Relaxed structures: Cu5Zn8 with Ag on 4 of 10 Cu sites

The cell and atoms relaxed within their starting symmetry. The learned potential PET-MAD chose the sites of any additives.

The crystal (Ag4Cu6Zn16), relaxed in r2SCAN:
{"group": "Cm", "cell": {"a": 8.971, "b": 12.675, "c": 7.71, "beta": 124.87}, "sites": [["Ag", "2a", 0.1475, 0.5, 0.9987], ["Ag", "2a", 0.3491, 0, 0.9946], ["Ag", "4b", 0.3154, 0.3189, 0.6318], ["Cu", "2a", 0.0024, 0, 0.3548], ["Cu", "2a", 0.1572, 0.5, 0.6555], ["Cu", "4b", 0.1729, 0.1758, 0.0002], ["Cu", "4b", 0.174, 0.1725, 0.346], ["Zn", "2a", 0.1953, 0, 0.2002], ["Zn", "2a", 0.2227, 0.5, 0.3771], ["Zn", "2a", 0.3443, 0, 0.6002], ["Zn", "2a", 0.496, 0.5, 0.7743], ["Zn", "4b", 0.0541, 0.3282, 0.7322], ["Zn", "4b", 0.1481, 0.139, 0.655], ["Zn", "4b", 0.3379, 0.3224, 0.2809], ["Zn", "4b", 0.3969, 0.3914, 0.0017], ["Zn", "4b", 0.4694, 0.1304, 0.3504], ["Zn", "4b", 0.4741, 0.1932, 0.0241]]}
